Relaxed point defects in GaInO3 (C2/m)

Each is one defect in a periodic cell, named by the atoms that it adds and removes. Nearby atoms may have rearranged, and its site needn't be the most stable one. Unless it was free, the lattice is the bulk crystal's, which may come from another functional.

In in place of one O atom (Ga18In19O53, charge -1), loosely relaxed in r2SCAN+rVV10:
90
Lattice="0 9.6614 0 7.7169 4.8307 -5.851 -11.6602 0 -5.9103" pbc="T T T"
Ga -5.423 4.825 -10.504
Ga -5.388 8.055 -10.507
Ga -5.393 11.263 -10.506
O -4.508 6.434 -10.252
O -4.504 12.881 -10.257
O -4.501 9.661 -10.198
In -2.381 9.661 -9.963
In -2.39 6.44 -9.944
In -2.385 12.886 -9.945
O -6.747 4.827 -9.195
O -0.356 6.516 -9.194
O -6.694 8.069 -9.166
O -6.693 11.252 -9.158
O -0.346 12.811 -9.203
O -0.324 9.659 -9.118
O -2.545 8.08 -8.463
O -2.537 11.25 -8.462
O -2.496 4.833 -8.391
In -0.35 4.826 -7.786
In -6.893 6.42 -7.661
In -6.892 3.234 -7.646
In -0.474 8.05 -7.628
In -6.884 9.66 -7.601
In -0.455 11.273 -7.646
O 1.864 4.815 -7.484
O -4.786 3.278 -7.398
O -4.79 6.395 -7.384
O 1.674 8.097 -7.337
O 1.68 11.227 -7.323
Ga -3.873 7.988 -7.169
O -4.738 9.667 -7.222
Ga -3.871 11.349 -7.178
Ga 2.664 9.659 -7.126
Ga -3.794 4.836 -7.045
Ga 2.631 6.521 -7.039
Ga 2.65 12.791 -7.029
O -7.266 1.634 -6.354
O -0.504 3.272 -6.408
O -7.401 4.833 -6.385
O -0.458 6.379 -6.404
O -7.313 8.016 -6.38
O 5.722 4.828 -6.341
O 5.733 8.077 -6.329
O 5.726 11.249 -6.329
O -0.784 9.669 -6.181
O -2.853 7.677 -5.681
O -2.887 11.642 -5.667
O -9.755 3.218 -5.395
O -9.755 6.442 -5.392
O -9.772 9.664 -5.39
O -3.214 4.831 -5.328
O 3.211 6.422 -5.323
O 3.127 9.661 -5.343
O 3.23 12.892 -5.314
In -2.647 9.66 -4.893
Ga -6.773 4.838 -4.657
Ga -6.617 1.694 -4.597
Ga -0.195 3.24 -4.624
Ga -0.179 6.422 -4.615
Ga -6.622 7.983 -4.641
O -5.754 3.359 -4.477
O -5.76 6.319 -4.46
Ga 0.176 9.666 -4.535
O 0.837 7.979 -4.373
O 0.836 11.354 -4.376
O 0.731 4.825 -4.319
In -3.665 3.175 -4.07
In -3.661 6.492 -4.083
In 2.829 4.826 -4.014
In 2.931 8.038 -4.018
In 2.929 11.281 -4.011
In -5.004 9.659 -3.823
O -1.507 3.207 -3.327
O -1.503 6.458 -3.327
O -1.214 9.662 -3.271
O -3.726 4.837 -2.557
O 2.709 3.216 -2.517
O 2.704 6.437 -2.528
O 2.697 9.662 -2.52
O -3.717 1.776 -2.414
O -3.722 7.897 -2.43
In -1.676 1.614 -1.793
In -1.658 4.832 -1.832
In -1.672 8.047 -1.797
O 0.46 1.618 -1.466
O 0.464 4.831 -1.46
O 0.463 8.038 -1.464
Ga 1.37 3.22 -1.225
Ga 1.378 6.438 -1.223
Ga 1.347 9.659 -1.22

In in place of one O atom (Ga18In19O53, charge +4, atomic moments summing to 0.7 μB), loosely relaxed in r2SCAN+rVV10:
90
Lattice="0 9.6614 0 7.7169 4.8307 -5.851 -11.6602 0 -5.9103" pbc="T T T"
Ga -5.446 4.831 -10.5
Ga -5.299 8.057 -10.499
Ga -5.298 11.266 -10.498
O -4.462 6.4 -10.272
O -4.461 12.924 -10.271
O -4.434 9.661 -10.112
In -2.292 9.659 -9.971
In -2.438 6.483 -9.751
In -2.436 12.837 -9.754
O -0.208 9.66 -9.265
O -6.73 4.83 -9.17
O -0.3 6.379 -9.231
O -6.648 8.039 -9.195
O -6.648 11.284 -9.195
O -0.301 12.942 -9.234
O -2.506 4.827 -8.369
O -2.431 8.074 -8.387
O -2.432 11.246 -8.389
In -0.28 8.031 -7.78
In -6.523 9.661 -7.826
In -0.28 11.29 -7.783
In -6.847 3.201 -7.679
In -6.846 6.46 -7.681
In -0.368 4.83 -7.593
O 1.759 4.829 -7.432
O -4.702 3.153 -7.296
O -4.701 6.499 -7.299
O 1.794 8.064 -7.343
O 1.794 11.253 -7.347
O -4.579 9.657 -7.174
Ga 2.653 6.424 -7.092
Ga 2.732 9.659 -7.104
Ga 2.652 12.895 -7.095
Ga -3.874 4.826 -7.046
Ga -3.654 8.045 -6.992
Ga -3.653 11.27 -6.992
O -0.877 9.663 -6.603
O -7.423 1.439 -6.421
O -0.612 3.154 -6.353
O -7.19 4.831 -6.41
O -0.618 6.505 -6.352
O -7.42 8.22 -6.422
In -9.272 9.66 -6.412
O 5.646 4.829 -6.318
O 5.795 8.091 -6.308
O 5.799 11.228 -6.308
O -9.749 3.119 -5.36
O 3.194 6.401 -5.352
O -9.752 6.536 -5.362
O 3.326 9.66 -5.377
O 3.187 12.918 -5.354
O -3.233 4.829 -5.339
O -3.048 8.088 -5.262
O -3.046 11.229 -5.262
Ga -0.49 9.663 -4.908
Ga -6.682 1.597 -4.685
Ga -6.575 4.833 -4.688
Ga -6.68 8.068 -4.686
Ga -0.148 3.177 -4.587
Ga -0.149 6.485 -4.587
O -5.723 3.172 -4.465
O -5.721 6.493 -4.465
O -5.751 9.663 -4.481
O 0.712 4.832 -4.342
O 0.696 8.238 -4.285
O 0.696 11.087 -4.283
In 2.961 8.036 -4.136
In 2.961 11.284 -4.136
In -3.567 3.209 -4.034
In 2.822 4.829 -3.996
In -3.567 6.448 -4.033
In -3.693 9.659 -3.993
O -1.439 3.168 -3.25
O -1.44 6.49 -3.249
O -1.276 9.659 -3.181
Ga 0.714 9.658 -2.714
O -3.666 4.828 -2.561
O 2.658 9.66 -2.635
O -3.705 1.596 -2.527
O 2.724 3.157 -2.542
O 2.723 6.5 -2.543
O -3.704 8.061 -2.527
In -1.553 4.828 -1.819
In -1.67 1.632 -1.687
In -1.67 8.026 -1.686
O 0.623 1.425 -1.388
O 0.559 4.826 -1.404
O 0.622 8.229 -1.391
Ga 1.415 3.171 -1.218
Ga 1.413 6.483 -1.221
